Relaxed crystal structures

Al2TiS4 (Fd-3m), relaxed in r2SCAN+rVV10:
{"group": "Fd-3m", "origin": 2, "cell": {"a": 10.192}, "sites": [["Al", "16c", 0, 0, 0], ["Ti", "8b", 0.375, 0.375, 0.375], ["S", "32e", 0.2382, 0.2382, 0.2382]]}

Al2TiS4 (P4122), relaxed in r2SCAN+rVV10:
{"group": "P4_122", "cell": {"a": 7.186, "c": 9.87}, "sites": [["Ti", "4a", 0, 0.225, 0], ["Al", "4b", 0.5, 0.2422, 0], ["Al", "4c", 0.2633, 0.2633, 0.375], ["S", "8d", -0.0047, 0.2631, 0.2534], ["S", "8d", 0.5248, 0.2559, 0.242]]}

Al2TiS4 (P4122), no spin, relaxed in r2SCAN+rVV10:
{"group": "P4_122", "cell": {"a": 7.109, "c": 9.917}, "sites": [["Ti", "4a", 0, 0.2116, 0], ["Al", "4b", 0.5, 0.2381, 0], ["Al", "4c", 0.2679, 0.2679, 0.375], ["S", "8d", 0.0041, 0.262, 0.2475], ["S", "8d", 0.5289, 0.2508, 0.2403]]}

Al2TiS4 (P31m), relaxed in r2SCAN+rVV10:
{"group": "P31m", "cell": {"a": 6.243, "c": 12.323}, "sites": [["Ti", "3c", 0.2815, 0, 0.5], ["S", "1a", 0, 0, 0.6276], ["S", "2b", "1/3", "2/3", 0.6043], ["Al", "1a", 0, 0, 0.8034], ["Al", "2b", "1/3", "2/3", 0.7813], ["S", "3c", 0.6558, 0, 0.8675], ["S", "3c", 0.6528, 0, 0.3871], ["Al", "3c", 0.6634, 0, 0.2106], ["S", "1a", 0, 0, 0.1348], ["S", "2b", "1/3", "2/3", 0.1298]]}

Al2TiS4 (Pnma), relaxed in r2SCAN+rVV10:
{"group": "Pnma", "cell": {"a": 12.52, "b": 7.176, "c": 5.856}, "sites": [["Al", "4a", 0, 0, 0], ["Ti", "4c", 0.2629, 0.25, 1.0069], ["Al", "4c", 0.0876, 0.25, 0.4101], ["S", "4c", 0.0858, 0.25, 0.7911], ["S", "4c", 0.427, 0.25, 0.2656], ["S", "8d", 0.1614, 0.0014, 0.2384]]}

Al2TiS4 (Pnma), relaxed in r2SCAN+rVV10:
{"group": "Pnma", "cell": {"a": 12.595, "b": 7.007, "c": 5.855}, "sites": [["Ti", "4a", 0, 0, 0], ["Al", "4c", 0.2664, 0.25, 0.9912], ["Al", "4c", 0.0907, 0.25, 0.4161], ["S", "4c", 0.1007, 0.25, 0.7935], ["S", "4c", 0.4239, 0.25, 0.224], ["S", "8d", 0.1709, 0.0049, 0.238]]}

Al2TiS4 (P-4m2), relaxed in r2SCAN+rVV10:
{"group": "P-4m2", "cell": {"a": 7.105, "c": 9.978}, "sites": [["Ti", "4j", 0.2189, 0, 0.1047], ["Al", "4k", 0.7524, 0.5, 0.6335], ["Al", "1d", 0, 0, 0.5], ["Al", "1b", 0.5, 0.5, 0], ["Al", "2g", 0, 0.5, 0.2651], ["S", "4j", 0.2504, 0, 0.8656], ["S", "4k", 0.7308, 0.5, 0.3888], ["S", "4j", 0.7349, 0, 0.3674], ["S", "4k", 0.2362, 0.5, 0.8693]]}

Al2TiS4 (Pmmn), relaxed in r2SCAN+rVV10:
{"group": "Pmmn", "origin": 2, "cell": {"a": 14.2, "b": 7.099, "c": 9.981}, "sites": [["Ti", "4e", 0.25, 0.0337, 0.978], ["Ti", "4f", 0.1427, 0.25, 0.7664], ["Al", "4f", 0.6223, 0.25, 0.763], ["Al", "4d", 0, 0, 0.5], ["Al", "2a", 0.25, 0.25, 0.369], ["Al", "2b", 0.75, 0.25, 0.3955], ["Al", "4f", 0.9927, 0.25, 0.1322], ["S", "4e", 0.25, -0.0035, 0.7387], ["S", "4f", 0.1216, 0.25, 0.0051], ["S", "4e", 0.75, 0.017, 0.7607], ["S", "4f", 0.6347, 0.25, 0.9982], ["S", "8g", -0.0034, 0.517, 0.2598], ["S", "4f", 0.1147, 0.75, 0.4829], ["S", "4f", 0.8818, 0.75, 0.496]]}

Al2TiS4 (C2), relaxed in r2SCAN+rVV10:
{"group": "C2", "cell": {"a": 9.913, "b": 9.857, "c": 19.988, "beta": 90.12}, "sites": [["Al", "4c", 0.0016, 0, 0.2569], ["Al", "4c", 0.1174, 0.3786, 0.6913], ["Al", "4c", 0.1207, 0.623, 0.3085], ["Al", "4c", 0.1268, 0.6266, 0.8138], ["Al", "4c", 0.1285, 0.3751, 0.1866], ["Al", "4c", 0.1351, 0.8653, 0.9357], ["Al", "4c", 0.1357, 0.1365, 0.0644], ["Al", "4c", 0.2494, 0.2511, 0.8799], ["Ti", "4c", 0.1273, 0.1078, 0.5505], ["Ti", "4c", 0.1334, 0.895, 0.4514], ["Ti", "4c", 0.1439, 0.6266, 0.5541], ["Ti", "4c", 0.1491, 0.3749, 0.4483], ["S", "4c", 0.1126, 0.8689, 0.5723], ["S", "4c", 0.1148, 0.1166, 0.9425], ["S", "4c", 0.1153, 0.8853, 0.0575], ["S", "4c", 0.1159, 0.1339, 0.429], ["S", "4c", 0.1173, 0.3747, 0.5705], ["S", "4c", 0.1173, 0.6181, 0.6934], ["S", "4c", 0.1176, 0.3805, 0.8119], ["S", "4c", 0.1193, 0.6216, 0.1881], ["S", "4c", 0.1204, 0.3838, 0.3065], ["S", "4c", 0.1216, 0.6273, 0.4303], ["S", "4c", 0.1277, 0.8719, 0.8136], ["S", "4c", 0.1295, 0.1295, 0.1866], ["S", "4c", 0.1305, 0.6302, 0.9309], ["S", "4c", 0.1311, 0.3715, 0.0694], ["S", "4c", 0.1351, 0.1343, 0.6831], ["S", "4c", 0.1387, 0.8673, 0.3177]]}

Al2S3 (R3m), no spin, relaxed in r2SCAN+rVV10:
{"group": "R3m", "cell": {"a": 3.563, "c": 26.618}, "sites": [["S", "3a", 0, 0, 0], ["Al", "3a", 0, 0, 0.7034], ["S", "3a", 0, 0, 0.7858], ["Al", "3a", 0, 0, 0.5077], ["S", "3a", 0, 0, 0.2169]]}

Al2TiS4 (P3m1), relaxed in r2SCAN+rVV10:
{"group": "P3m1", "cell": {"a": 3.548, "c": 129.904}, "sites": [["Ti", "1a", 0, 0, 0], ["S", "1b", "1/3", "2/3", 0.0114], ["Ti", "1a", 0, 0, 0.0236], ["S", "1c", "2/3", "1/3", 0.0332], ["Ti", "1b", "1/3", "2/3", 0.0427], ["S", "1a", 0, 0, 0.0549], ["Ti", "1b", "1/3", "2/3", 0.0663], ["S", "1c", "2/3", "1/3", 0.0777], ["Ti", "1b", "1/3", "2/3", 0.09], ["S", "1a", 0, 0, 0.0994], ["Ti", "1c", "2/3", "1/3", 0.1091], ["S", "1b", "1/3", "2/3", 0.1206], ["Al", "1b", "1/3", "2/3", 0.1374], ["S", "1a", 0, 0, 0.1452], ["S", "1c", "2/3", "1/3", 0.9886], ["Ti", "1a", 0, 0, 0.9764], ["S", "1b", "1/3", "2/3", 0.9668], ["Ti", "1c", "2/3", "1/3", 0.9573], ["S", "1a", 0, 0, 0.9451], ["Ti", "1c", "2/3", "1/3", 0.9337], ["S", "1b", "1/3", "2/3", 0.9223], ["Ti", "1c", "2/3", "1/3", 0.91], ["S", "1a", 0, 0, 0.9007], ["Ti", "1b", "1/3", "2/3", 0.8909], ["S", "1c", "2/3", "1/3", 0.8795], ["Al", "1c", "2/3", "1/3", 0.8626], ["S", "1a", 0, 0, 0.855], ["S", "1b", "1/3", "2/3", 0.1701], ["Al", "1c", "2/3", "1/3", 0.1778], ["S", "1c", "2/3", "1/3", 0.1946], ["Al", "1a", 0, 0, 0.206], ["S", "1b", "1/3", "2/3", 0.2147], ["S", "1c", "2/3", "1/3", 0.2387], ["Al", "1a", 0, 0, 0.2463], ["S", "1a", 0, 0, 0.2632], ["Al", "1b", "1/3", "2/3", 0.2745], ["S", "1c", "2/3", "1/3", 0.2833], ["S", "1a", 0, 0, 0.3072], ["Al", "1b", "1/3", "2/3", 0.3148], ["S", "1b", "1/3", "2/3", 0.3316], ["Al", "1c", "2/3", "1/3", 0.343], ["S", "1a", 0, 0, 0.3517], ["S", "1b", "1/3", "2/3", 0.3756], ["Al", "1c", "2/3", "1/3", 0.3832], ["S", "1c", "2/3", "1/3", 0.4001], ["Al", "1a", 0, 0, 0.4114], ["S", "1b", "1/3", "2/3", 0.4202], ["S", "1c", "2/3", "1/3", 0.4441], ["Al", "1a", 0, 0, 0.4517], ["S", "1a", 0, 0, 0.4686], ["Al", "1b", "1/3", "2/3", 0.4799], ["S", "1c", "2/3", "1/3", 0.4887], ["S", "1a", 0, 0, 0.5125], ["Al", "1b", "1/3", "2/3", 0.5201], ["S", "1b", "1/3", "2/3", 0.537], ["Al", "1c", "2/3", "1/3", 0.5483], ["S", "1a", 0, 0, 0.5571], ["S", "1b", "1/3", "2/3", 0.581], ["Al", "1c", "2/3", "1/3", 0.5886], ["S", "1c", "2/3", "1/3", 0.6055], ["Al", "1a", 0, 0, 0.6168], ["S", "1b", "1/3", "2/3", 0.6256], ["S", "1c", "2/3", "1/3", 0.6495], ["Al", "1a", 0, 0, 0.6571], ["S", "1a", 0, 0, 0.6739], ["Al", "1b", "1/3", "2/3", 0.6853], ["S", "1c", "2/3", "1/3", 0.694], ["S", "1a", 0, 0, 0.7179], ["Al", "1b", "1/3", "2/3", 0.7255], ["S", "1b", "1/3", "2/3", 0.7424], ["Al", "1c", "2/3", "1/3", 0.7537], ["S", "1a", 0, 0, 0.7625], ["S", "1b", "1/3", "2/3", 0.7864], ["Al", "1c", "2/3", "1/3", 0.794], ["S", "1c", "2/3", "1/3", 0.8109], ["Al", "1a", 0, 0, 0.8222], ["S", "1b", "1/3", "2/3", 0.831]]}

Al2TiS4 (Cmcm), relaxed in r2SCAN+rVV10:
{"group": "Cmcm", "cell": {"a": 14.184, "b": 20.015, "c": 7.094}, "sites": [["Ti", "8f", 0, 0.2398, 0.0333], ["Ti", "8g", 0.1086, 0.1346, 0.25], ["Al", "8g", 0.374, 0.1301, 0.25], ["Al", "8e", 0.2511, 0.5, 0], ["Al", "4c", 0, 0.4355, 0.25], ["Al", "4c", 0.5, 0.4466, 0.25], ["Al", "8g", 0.2574, 0.3163, 0.25], ["S", "8f", 0, 0.1203, 0.9979], ["S", "8g", 0.1284, 0.2532, 0.25], ["S", "8f", 0.5, 0.1296, 0.0153], ["S", "8g", 0.3844, 0.2485, 0.25], ["S", "16h", 0.2509, 0.3801, 0.5171], ["S", "8g", 0.1314, 0.4957, 0.75], ["S", "8g", 0.3647, 0.4936, 0.75]]}

MgAl2S4 (Pmmn), no spin, relaxed in r2SCAN+rVV10:
{"group": "Pmmn", "origin": 2, "cell": {"a": 14.363, "b": 7.166, "c": 10.053}, "sites": [["Mg", "4e", 0.25, -0.0028, 0.9973], ["Mg", "4f", 0.1269, 0.25, 0.7524], ["Al", "4f", 0.6219, 0.25, 0.7538], ["Al", "4d", 0, 0, 0.5], ["Al", "2a", 0.25, 0.25, 0.3735], ["Al", "2b", 0.75, 0.25, 0.3773], ["Al", "4f", 1.003, 0.25, 0.1242], ["S", "4e", 0.25, 0.0029, 0.7459], ["S", "4f", 0.1294, 0.25, 0.0011], ["S", "4e", 0.75, 0.0248, 0.7449], ["S", "4f", 0.6243, 0.25, 0.9894], ["S", "8g", 0.0037, 0.51, 0.2619], ["S", "4f", 0.1143, 0.75, 0.4909], ["S", "4f", 0.8842, 0.75, 0.501]]}

MgAl2S4 (P-4m2), no spin, relaxed in r2SCAN+rVV10:
{"group": "P-4m2", "cell": {"a": 7.126, "c": 20.117}, "sites": [["Mg", "4j", 0.242, 0, 0.0637], ["Mg", "4k", 0.239, 0.5, 0.0722], ["Al", "2e", 0, 0, 0.2507], ["Al", "2g", 0, 0.5, 0.6176], ["Al", "4j", 0.2719, 0, 0.5624], ["Al", "4k", 0.2495, 0.5, 0.3192], ["Al", "4k", 0.259, 0.5, 0.8051], ["S", "4j", 0.2289, 0, 0.4426], ["S", "4j", 0.2547, 0, 0.9385], ["S", "4j", 0.2616, 0, 0.6828], ["S", "4j", 0.2713, 0, 0.1927], ["S", "4k", 0.2353, 0.5, 0.4342], ["S", "4k", 0.2562, 0.5, 0.9256], ["S", "4k", 0.2628, 0.5, 0.683], ["S", "4k", 0.2686, 0.5, 0.2018]]}

MgAl2S4 (P4122), no spin, relaxed in r2SCAN+rVV10:
{"group": "P4_122", "cell": {"a": 7.167, "c": 10.057}, "sites": [["Mg", "4a", 0, 0.2441, 0], ["Al", "4b", 0.5, 0.2434, 0], ["Al", "4c", 0.2565, 0.2565, 0.375], ["S", "8d", -0.0091, 0.2606, 0.2528], ["S", "8d", 0.5145, 0.2605, 0.2393]]}

Al2TiS4 (Pnma), relaxed in HSE06+D3:
{"group": "Pnma", "cell": {"a": 12.389, "b": 7.093, "c": 5.811}, "sites": [["Al", "4a", 0, 0, 0], ["Ti", "4c", 0.2628, 0.25, 0.0062], ["Al", "4c", 0.0865, 0.25, 0.41], ["S", "4c", 0.0851, 0.25, 0.7906], ["S", "4c", 0.4261, 0.25, 0.2683], ["S", "8d", 0.1606, 0.0006, 0.2377]]}

Al2TiS4 (P-4m2), relaxed in HSE06+D3:
{"group": "P-4m2", "cell": {"a": 7.054, "c": 9.901}, "sites": [["Ti", "4j", 0.2359, 0, 0.112], ["Al", "4k", 0.7513, 0.5, 0.6305], ["Al", "1d", 0, 0, 0.5], ["Al", "1b", 0.5, 0.5, 0], ["Al", "2g", 0, 0.5, 0.2611], ["S", "4j", 0.2488, 0, 0.8669], ["S", "4k", 0.7311, 0.5, 0.3886], ["S", "4j", 0.7323, 0, 0.3711], ["S", "4k", 0.2422, 0.5, 0.8656]]}

Al2TiS4 (R3m), relaxed in r2SCAN+rVV10:
{"group": "R3m", "cell": {"a": 7.105, "c": 34.749}, "sites": [["Ti", "3a", 0, 0, 0.0535], ["Ti", "9b", 0.8539, 0.1461, 0.981], ["Al", "3a", 0, 0, 0.565], ["Al", "9b", 0.8319, 0.1681, 0.4781], ["Al", "3a", 0, 0, 0.2504], ["Al", "3a", 0, 0, 0.7487], ["Al", "3a", 0, 0, 0.3777], ["Al", "3a", 0, 0, 0.8701], ["S", "3a", 0, 0, 0.9342], ["S", "9b", 0.1682, 0.8318, 0.0207], ["S", "3a", 0, 0, 0.4425], ["S", "9b", 0.1544, 0.8456, 0.5184], ["S", "3a", 0, 0, 0.1831], ["S", "3a", 0, 0, 0.6844], ["S", "9b", 0.8434, 0.1566, 0.105], ["S", "9b", 0.8419, 0.1581, 0.6046]]}

Al2TiS4 (I-42d), relaxed in r2SCAN+rVV10:
{"group": "I-42d", "cell": {"a": 10.016, "c": 20.079}, "sites": [["Al", "8c", 0, 0, 0.2493], ["Al", "8d", 0.2335, 0.25, 0.125], ["Al", "16e", 0.1255, 0.1348, 0.9366], ["Ti", "16e", 0.1033, 0.6093, 0.6949], ["S", "16e", 0.1097, 0.1164, 0.0577], ["S", "16e", 0.1265, 0.6345, 0.8123], ["S", "16e", 0.1292, 0.6302, 0.5657], ["S", "16e", 0.1331, 0.1353, 0.8164]]}
